Relaxed surfaces of LaSrZnNbO6 (P21)

Miller indices refer to the conventional cell with roughly a = 5.6 Å, b = 5.7 Å, c = 8.0 Å, beta = 90.0°. A slab's termination, or an adsorbate's site, needn't be the most stable one. Unless it was free, the lattice is the bulk crystal's, which may come from another functional.

A (011) slab (6 La, 6 Nb, 36 O, 6 Sr and 6 Zn atoms), relaxed in r2SCAN with the first 22 atoms held:
60
Lattice="5.6379 0 0 0.0032 9.817 0 0 0 29.5335" pbc="T T F"
Zn 4.232 6.572 12.446
Zn 1.405 1.653 12.454
O 0.281 7.472 13.295
O 4.687 4.815 13.523
Sr 4.27 9.727 13.457
O 5.357 2.157 13.583
O 2.665 2.922 13.567
O 1.791 0.015 13.699
La 1.441 5.046 13.774
O 2.973 7.204 14.012
Nb 1.387 8.244 14.726
Nb 4.251 3.253 14.783
O 5.468 9.06 15.565
Sr 1.368 1.567 15.765
O 0.17 3.777 15.831
O 3.056 4.521 15.798
O 0.951 6.539 15.784
O 3.844 1.76 15.944
La 4.196 6.699 16.084
O 2.582 8.783 16.256
Zn 4.229 0.044 17.08
Zn 1.405 4.942 17.087
Zn 1.283 8.334 8.429
O 0.335 4.266 8.728
Sr 4.267 6.126 8.827
O 5.112 8.454 8.783
O 2.504 9.623 8.918
O 4.805 1.498 8.959
O 1.886 6.653 9.084
La 1.408 1.926 9.268
O 2.951 3.993 9.483
Nb 4.26 0.01 9.989
Nb 1.379 5.013 10.076
O 5.455 5.835 10.938
O 0.23 0.448 11.099
O 3.078 1.259 11.145
O 0.949 3.302 11.225
Sr 1.469 8.121 11.331
O 3.883 8.38 11.331
La 4.182 3.415 11.421
O 2.563 5.57 11.703
O 0.196 1.134 18.019
Sr 4.321 3.222 17.961
O 2.627 6.19 18.228
O 4.663 8.172 18.213
O 5.326 5.454 18.255
O 1.891 3.331 18.443
La 1.426 8.291 18.422
O 2.924 0.66 18.598
Nb 1.427 1.701 19.449
Nb 4.222 6.572 19.521
Sr 1.324 5.016 20.242
O 0.855 0.068 20.328
O 3.016 7.855 20.323
O 0.073 2.794 20.41
O 0.124 7.11 20.408
La 4.226 9.774 20.452
O 3.742 5.078 20.709
O 2.824 1.919 20.975
Zn 4.03 3.296 21.079

A (010) slab (4 La, 4 Nb, 24 O, 4 Sr and 4 Zn atoms), relaxed in r2SCAN with the first 16 atoms held:
40
Lattice="5.6379 0 0 0.0032 8.0052 0 0 0 27.3373" pbc="T T F"
Sr 4.27 3.995 12.099
O 0.951 0.049 12.151
Nb 1.387 2.051 12.275
Zn 1.409 5.997 12.29
O 1.794 3.941 12.357
La 4.196 0.005 12.489
O 5.468 2.231 13.432
O 5.361 5.755 13.502
O 2.582 1.605 13.835
O 2.668 6.388 13.932
Sr 1.371 4.01 14.94
O 4.691 7.956 14.992
Zn 4.232 2.008 15.131
Nb 4.255 5.954 15.116
O 3.847 4.064 15.198
La 1.445 8 15.33
O 5.472 5.67 7.945
O 2.588 6.257 8.453
Sr 1.407 4.213 9.21
Nb 4.279 5.981 9.235
O 4.653 0.052 9.391
O 3.896 3.933 9.539
Zn 4.323 1.984 9.706
La 1.43 7.771 9.755
O 0.451 2.254 10.552
O 0.189 5.818 10.623
O 3.01 1.617 11.144
O 3.07 6.397 11.117
O 0.191 5.698 16.278
O 0.221 2.143 16.424
O 2.919 1.708 16.698
O 3.219 6.367 16.818
Sr 4.309 3.889 17.693
Zn 1.509 5.975 17.73
O 1.003 7.868 17.833
La 4.296 0.339 17.984
O 1.789 4.067 18.096
Nb 1.457 2.13 18.173
O 5.459 2.158 19.051
O 2.725 1.503 19.325

A (102) slab (8 La, 8 Nb, 48 O, 8 Sr and 8 Zn atoms), relaxed in r2SCAN:
80
Lattice="5.6824 0 0 0 13.8312 0 0 0 29.7131" pbc="T T F"
O 2.765 9.848 7.77
O 4.276 5.864 8.801
O 1.466 6.139 8.772
La 2.982 7.652 9.014
O 3.27 12.771 9.033
Sr 2.694 1.225 9.201
Zn 2.807 4.669 9.227
Nb 2.766 10.991 9.165
O 0.244 0.79 9.45
O 1.32 3.35 9.68
O 4.094 3.083 9.902
O 1.22 10.769 10.198
O 4.066 10.328 10.33
La 0.084 5.694 10.506
Nb 0.018 2.285 10.563
Sr 5.35 12.653 10.751
Zn 5.658 9.18 11.019
O 1.603 7.977 11.143
O 2.711 5.365 11.176
O 4.365 7.637 11.277
O 4.453 1.101 11.845
O 1.629 1.48 11.776
O 5.574 3.622 12.142
La 3.046 3.417 12.407
Nb 2.79 6.911 12.412
Sr 2.625 10.353 12.498
Zn 2.835 0.036 12.608
O 0.043 10.04 12.796
O 1.15 12.639 12.823
O 4.052 12.307 13
O 1.249 6.145 13.314
O 4.015 5.786 13.486
La 0.184 1.28 13.832
O 2.921 8.325 13.772
Zn 0 4.658 13.976
Nb 5.642 11.578 13.965
Sr 5.46 7.972 14.143
O 2.647 0.761 14.467
O 1.594 3.306 14.454
O 4.347 3.01 14.667
O 1.505 10.898 15.046
O 5.488 13.147 15.246
O 4.435 10.602 15.259
Sr 2.618 5.936 15.57
Nb 2.801 2.33 15.748
Zn 2.841 9.25 15.737
O 0.08 5.583 15.941
La 3.025 12.628 15.881
O 1.173 8.122 16.227
O 4.09 7.762 16.399
O 1.211 1.6 16.713
O 3.991 1.269 16.891
O 2.884 3.868 16.917
Zn 5.677 0.041 17.105
Sr 5.467 3.555 17.215
Nb 5.631 6.997 17.302
La 0.205 10.491 17.306
O 2.733 10.285 17.571
O 4.47 12.427 17.937
O 1.611 12.806 17.868
O 1.523 6.27 18.436
O 5.552 8.543 18.537
O 4.445 5.931 18.571
Zn 2.817 4.728 18.694
Sr 2.509 1.255 18.962
La 2.925 8.214 19.207
Nb 2.86 11.623 19.15
O 1.224 3.58 19.383
O 4.061 3.139 19.515
O 1.253 10.825 19.811
O 4.162 10.558 20.033
O 3.085 13.118 20.263
Nb 5.607 2.917 20.548
Zn 5.648 9.239 20.486
Sr 5.535 12.683 20.512
O 0.429 1.137 20.68
La 0.141 6.255 20.699
O 4.307 7.768 20.941
O 1.435 8.043 20.912
O 5.607 4.06 21.944

A (10-1) slab (6 La, 6 Nb, 36 O, 6 Sr and 6 Zn atoms), relaxed in r2SCAN:
60
Lattice="5.6824 0 0 0 9.7894 0 0 0 29.4583" pbc="T T F"
O 3.146 5.278 8.492
Zn 2.649 7.055 8.474
O 5.445 0.441 8.703
Sr 0.01 5.022 8.725
O 0.84 7.475 8.742
La 3.155 0.936 9.185
O 1.634 2.893 9.172
O 3.763 8.269 9.309
O 4.391 3.042 9.484
Nb 5.66 8.791 9.889
Nb 2.859 4.111 10.11
O 1.529 9.732 10.717
O 1.257 5.046 10.788
O 4.434 0.365 11.174
La 0.25 2.27 11.181
O 3.944 5.159 11.343
Sr 2.738 7.355 11.478
O 5.599 7.596 11.489
O 2.692 2.71 11.599
Zn 0.026 5.717 12.307
Zn 2.914 0.79 12.496
O 5.609 3.765 13.177
O 1.129 1.294 13.448
O 2.943 8.741 13.434
Sr 5.555 8.927 13.545
La 3.088 4.095 13.591
O 1.696 6.134 13.659
O 4.037 1.65 13.941
O 4.418 6.353 14.031
Nb 0.035 2.38 14.64
Nb 2.877 7.355 14.818
O 1.577 3.382 15.428
O 1.196 8.085 15.517
O 4.537 3.601 15.8
Sr 2.714 0.809 15.913
La 0.247 5.641 15.867
O 0.102 0.994 16.024
O 3.97 8.442 16.01
O 2.768 5.97 16.281
Zn 0.073 8.945 16.962
Zn 2.867 4.018 17.151
O 5.533 7.026 17.859
O 2.757 2.14 17.969
Sr 5.579 2.381 17.98
O 1.103 4.576 18.116
La 3.092 7.465 18.277
O 1.592 9.37 18.284
O 4.37 0.004 18.741
O 4.098 4.689 18.67
Nb 0.018 5.625 19.349
Nb 2.819 0.944 19.569
O 1.55 6.693 19.975
O 0.921 1.466 20.149
O 4.475 6.842 20.286
La 0.314 8.799 20.274
O 3.681 2.26 20.717
Sr 2.852 4.714 20.734
O 2.604 9.294 20.755
Zn 5.49 2.68 20.985
O 0.305 4.458 20.966

A (10-2) slab (8 La, 8 Nb, 48 O, 8 Sr and 8 Zn atoms), relaxed in r2SCAN:
80
Lattice="5.6824 0 0 0 13.8259 0 0 0 30.3153" pbc="T T F"
Zn 2.488 7.132 8.49
O 0.667 7.455 8.605
O 0.851 10.319 8.604
O 3.748 8.409 8.984
O 3.034 5.442 9.19
Nb 5.466 9.072 9.438
Sr 5.658 5.258 9.482
La 0.405 12.459 9.569
O 2.627 13.075 9.767
O 4.64 10.699 10.366
O 1.641 3.203 10.554
O 4.388 3.419 10.723
O 5.478 0.565 10.801
La 3.086 1.175 11.032
Nb 2.889 4.61 10.994
O 0.284 8.5 11.182
Zn 3.063 11.656 11.151
Sr 2.735 8.011 11.356
O 1.301 5.766 11.468
O 4.083 6.013 11.799
O 1.088 12.288 11.915
O 4.008 12.822 12.414
La 0.26 3.407 12.633
O 2.867 10.098 12.601
Zn 0.058 6.877 12.661
Nb 0.011 13.762 12.685
Sr 5.536 10.349 12.796
O 2.725 3.901 12.929
O 1.61 1.143 12.985
O 4.567 1.517 13.276
O 1.68 7.728 13.758
O 4.422 8.065 13.906
O 5.64 5.372 14.116
Zn 2.887 2.268 14.299
La 3.079 5.776 14.347
Nb 2.867 9.291 14.384
Sr 2.655 12.632 14.404
O 0.145 12.987 14.492
O 1.243 10.244 14.885
O 4.026 10.645 15.123
O 1.185 3.145 15.193
O 4.084 3.547 15.431
O 2.987 0.804 15.823
Sr 5.496 1.159 15.911
Nb 0.026 4.5 15.932
La 0.237 8.014 15.968
Zn 0.046 11.523 16.016
O 2.799 8.418 16.199
O 1.581 5.725 16.41
O 4.521 6.062 16.557
O 1.726 12.273 17.039
O 4.452 12.647 17.331
O 5.567 9.889 17.386
Sr 2.695 3.441 17.519
Nb 2.852 0.029 17.63
O 0.026 3.692 17.714
Zn 2.899 6.913 17.655
La 3.101 10.383 17.682
O 1.167 0.968 17.901
O 3.929 1.503 18.4
O 1.242 7.777 18.516
O 4.143 8.024 18.848
Sr 5.576 5.779 18.959
O 3.125 5.29 19.133
Zn 0.222 2.134 19.165
Nb 0.048 9.181 19.322
La 0.245 12.615 19.284
O 2.637 13.225 19.514
O 1.547 10.371 19.592
O 4.482 10.587 19.762
O 1.798 3.091 19.95
O 5.468 0.716 20.548
La 3.247 1.331 20.746
Sr 2.817 8.532 20.833
Nb 2.625 4.718 20.877
O 0.193 8.348 21.125
O 0.907 5.381 21.331
O 3.692 3.471 21.712
O 3.508 6.335 21.71
Zn 5.329 6.659 21.825

A (012) slab (8 La, 8 Nb, 48 O, 8 Sr and 8 Zn atoms), relaxed in r2SCAN with the first 29 atoms held:
80
Lattice="5.6379 0 0 0.0032 13.9012 0 0 0 28.4588" pbc="T T F"
Zn 4.232 12.772 11.821
O 1.791 2.362 11.915
Nb 4.251 5.776 11.858
La 4.196 9.459 11.937
O 0.277 0.002 12.321
O 3.056 7.309 12.392
O 0.17 6.619 12.672
O 2.973 13.89 13.086
Sr 1.368 4.513 13.346
Nb 1.383 1.206 13.413
O 4.687 11.474 13.422
O 3.844 4.755 13.451
Zn 1.405 8.137 13.468
La 1.441 11.775 13.581
O 5.465 2.256 13.932
O 2.665 9.704 14.094
O 5.357 8.988 14.365
O 2.578 2.225 14.676
Sr 4.267 6.827 14.995
O 0.951 13.853 14.979
Zn 4.229 3.516 15.093
Nb 4.251 10.422 15.131
La 4.193 0.203 15.209
O 1.791 7.007 15.188
O 0.277 4.648 15.593
O 3.056 11.955 15.665
O 0.17 11.265 15.944
O 2.97 4.634 16.359
Sr 1.368 9.159 16.618
O 4.858 13.773 7.473
O 3.561 2.741 8.051
O 3.103 6.981 8.09
Sr 4.273 11.592 8.396
La 4.183 5.053 8.517
Nb 4.577 1.3 8.558
O 0.788 5.185 8.698
Zn 4.26 8.263 8.784
O 1.885 11.791 8.78
O 0.151 9.408 8.947
O 0.514 2.002 9.291
O 2.943 9.368 9.807
Zn 1.23 3.756 9.994
La 1.502 7.052 10.002
O 3.846 0.459 10.09
Nb 1.346 10.515 10.063
O 4.75 6.922 10.249
Sr 1.492 13.771 10.22
O 5.403 11.649 10.566
O 2.749 4.978 10.71
O 5.357 4.308 11.18
O 2.535 11.595 11.439
O 0.918 9.347 11.705
Sr 4.236 2.263 11.83
O 4.724 2.174 16.72
Nb 1.366 5.823 16.652
O 3.81 9.427 16.739
Zn 1.426 12.799 16.674
La 1.431 2.412 16.787
O 5.535 7.008 17.132
O 2.798 0.331 17.282
O 5.594 13.701 17.735
O 2.558 6.899 18.02
O 0.854 4.599 18.224
Sr 4.226 11.661 18.161
Zn 4.288 7.966 18.385
Nb 4.264 1.144 18.517
La 4.081 4.805 18.615
O 1.873 11.367 18.562
O 2.933 2.533 18.837
O 5.365 9.528 19.054
O 0.122 2.052 19.439
Zn 1.41 3.42 19.83
O 4.797 6.615 19.824
O 3.802 13.761 19.769
Sr 1.367 13.733 19.887
Nb 1.126 10.362 19.979
La 1.397 6.753 20.151
O 2.41 4.807 20.544
O 2.162 9.002 20.644
O 0.588 11.724 21.037

A (101) slab (6 La, 6 Nb, 36 O, 6 Sr and 6 Zn atoms), relaxed in r2SCAN:
60
Lattice="5.6824 0 0 0 9.7932 0 0 0 29.4682" pbc="T T F"
O 0.795 2.008 8.531
Zn 2.637 2.174 8.483
O 1.595 6.037 8.726
Sr 2.814 8.531 8.782
O 3.911 0.92 8.94
La 5.662 4.292 9.246
O 4.368 6.346 9.157
O 0.45 8.95 9.239
O 3.167 3.788 9.323
Nb 5.67 0.802 9.952
Nb 2.826 5.725 10.108
O 5.421 2.622 10.929
O 2.684 7.473 10.979
Sr 5.621 7.388 11.148
O 1.555 0.634 11.234
O 1.257 5.017 11.199
O 4.543 0.124 11.492
La 3.076 2.504 11.516
O 4.032 4.967 11.571
Zn 2.847 9.018 12.343
Zn 5.669 4.109 12.521
O 1.106 8.192 13.247
O 1.614 3.063 13.332
La 0.219 0.856 13.49
Sr 2.684 5.782 13.515
O 4.399 2.822 13.625
O 4.051 7.879 13.615
O 2.726 0.645 13.945
O 0.103 5.601 13.929
Nb 5.65 7.402 14.589
Nb 2.809 2.492 14.879
O 2.945 4.292 15.539
O 5.567 9.249 15.523
O 1.557 7.072 15.843
O 1.209 2.015 15.853
Sr 5.525 4.112 15.953
La 3.061 9.037 15.978
O 4.455 6.831 16.136
O 3.947 1.701 16.222
Zn 2.828 5.784 16.947
Zn 0.006 0.876 17.125
O 1.191 4.926 17.897
La 0.235 7.39 17.952
O 1.702 9.769 17.976
O 4.396 9.26 18.235
Sr 2.78 2.506 18.32
O 4.099 4.877 18.27
O 5.525 2.421 18.489
O 2.58 7.271 18.539
Nb 5.667 4.169 19.36
Nb 2.829 9.092 19.516
O 0.326 6.106 20.145
O 3.291 0.943 20.229
La 2.821 5.602 20.222
O 1.526 3.548 20.311
O 1.069 8.974 20.528
Sr 5.656 1.363 20.686
O 4.437 3.857 20.742
O 3.636 7.885 20.937
Zn 5.478 7.72 20.985

A (112) slab (8 La, 8 Nb, 48 O, 8 Sr and 8 Zn atoms), relaxed in r2SCAN with the first 32 atoms held:
80
Lattice="8.0048 0 0 -0.0606 11.3222 0 0 0 27.2076" pbc="T T F"
O 0.936 9.261 11.817
O 0.965 3.076 12.105
O 5.096 3.958 12.136
Sr 4.868 6.449 12.134
Sr 0.922 6.479 12.083
Nb 7.023 9.183 12.149
Zn 3.048 3.544 12.207
Nb 7.02 3.569 12.244
Zn 3.013 9.193 12.201
La 1.223 0.621 12.283
La 5.181 0.596 12.323
O 5.066 9.283 12.663
O 7.243 10.88 13.285
O 3.327 1.818 13.38
O 7.366 5.069 13.416
O 2.686 7.571 13.479
O 6.746 2.338 13.728
O 7.289 8.122 13.842
O 2.594 10.488 13.814
O 2.824 4.771 13.888
O 4.97 6.431 14.647
O 4.999 0.246 14.935
Sr 4.956 3.648 14.913
Zn 7.081 0.714 15.037
O 1.125 1.128 14.966
Sr 0.897 3.619 14.964
Nb 3.052 6.353 14.979
Zn 7.047 6.363 15.031
Nb 3.049 0.739 15.073
La 5.196 9.113 15.113
La 1.149 9.088 15.153
O 1.095 6.453 15.493
O 2.743 1.906 7.998
O 2.918 4.703 8.351
O 2.926 10.227 8.363
O 7.117 2.534 8.45
Nb 3.131 0.584 9.202
O 5.057 0.645 9.173
O 1.004 6.683 9.232
La 1.146 3.175 9.292
La 5.13 3.262 9.312
O 4.978 6.317 9.26
Nb 2.946 6.183 9.44
Sr 4.847 9.242 9.446
Zn 7.07 0.813 9.489
Sr 1.086 9.242 9.451
Zn 6.979 6.273 9.591
O 1.085 0.622 9.817
O 3.305 2.334 10.537
O 7.269 4.608 10.511
O 3.13 7.95 10.47
O 6.755 10.299 10.548
O 2.786 5.253 11.022
O 6.657 1.941 11.113
O 6.808 7.588 11.057
O 3.254 10.909 11.107
O 3.259 8.074 16.047
O 6.813 4.668 16.206
O 7.214 10.331 16.166
O 3.363 2.245 16.267
O 6.643 7.634 16.621
O 3.389 5.329 16.712
O 2.81 10.906 16.675
O 6.957 1.943 16.783
Sr 0.91 0.816 17.599
Zn 3.057 3.65 17.576
O 0.984 8.997 17.643
Sr 5.122 0.698 17.679
O 1.049 3.429 17.78
Nb 6.953 3.704 17.762
Zn 3.054 9.069 17.792
O 5.043 9.467 17.801
Nb 7.021 9.373 18.035
La 0.994 6.634 18.071
O 5.098 3.389 18.212
La 5.114 6.668 18.154
O 7.173 5.182 18.888
O 3.048 7.371 18.857
O 7.125 11.02 18.878
O 7.02 7.93 19.208

A (11-2) slab (8 La, 8 Nb, 48 O, 8 Sr and 8 Zn atoms), relaxed in r2SCAN with the first 32 atoms held:
80
Lattice="8.0048 0 0 0.0652 11.319 0 0 0 27.2599" pbc="T T F"
O 1.123 7.715 11.761
O 4.966 1.736 12.119
O 1.09 2.582 12.097
Sr 0.982 10.491 12.071
Sr 4.928 10.543 12.101
Nb 3.048 2.068 12.197
Zn 7.042 2.12 12.187
Nb 3.047 7.822 12.15
Zn 7.079 7.785 12.175
La 1.221 5.032 12.268
La 5.178 5.072 12.293
O 4.997 7.684 12.643
O 3.314 3.76 13.259
O 7.301 6.033 13.331
O 2.772 9.306 13.381
O 7.361 0.505 13.481
O 2.652 6.563 13.723
O 2.819 0.977 13.779
O 6.715 3.398 13.81
O 7.358 8.959 13.901
O 5.157 10.544 14.592
Sr 4.951 2.002 14.902
Sr 0.892 2.053 14.931
O 0.995 4.566 14.95
O 5.124 5.412 14.928
Zn 3.071 4.949 15.018
Nb 7.082 4.898 15.028
Zn 3.108 10.615 15.005
Nb 7.081 10.652 14.981
La 1.207 7.901 15.123
La 5.255 7.861 15.099
O 1.026 10.513 15.474
O 7.318 6.168 7.958
O 6.846 9.032 8.264
O 2.964 1.342 8.441
O 7.081 3.165 8.367
O 4.92 4.981 8.976
Nb 6.903 4.889 9.166
Sr 5.13 7.593 9.186
Sr 0.74 7.621 9.276
O 1.021 10.338 9.343
Zn 3.011 10.902 9.344
La 5.081 2.078 9.391
La 1.123 2.237 9.423
O 5.156 10.964 9.383
Nb 7.059 10.413 9.453
Zn 3.076 4.878 9.59
O 1.103 4.817 9.668
O 7.252 0.966 10.255
O 3.275 3.183 10.538
O 6.767 6.491 10.558
O 3.405 8.879 10.56
O 6.671 3.804 10.989
O 2.718 0.504 11.108
O 3.288 6.11 11.104
O 6.893 9.472 11.051
O 6.79 0.894 16.098
O 7.318 6.618 16.098
O 3.33 8.852 16.146
O 3.296 3.295 16.152
O 2.893 6.254 16.624
O 6.681 9.482 16.598
O 6.895 3.921 16.762
O 3.175 0.42 16.892
O 1.11 1.99 17.629
Zn 7.101 7.867 17.636
Nb 3.056 2.312 17.7
O 1.02 8.182 17.712
Zn 7.045 1.953 17.781
Sr 4.804 5.006 17.774
Sr 1.179 5.136 17.869
O 5.178 7.52 17.941
La 1.149 10.658 17.874
Nb 3.176 7.845 18.04
La 5.186 10.795 17.972
O 4.949 1.976 18.105
O 7.152 0.162 18.784
O 2.919 3.722 18.866
O 3.218 9.575 18.856
O 2.743 6.591 19.245
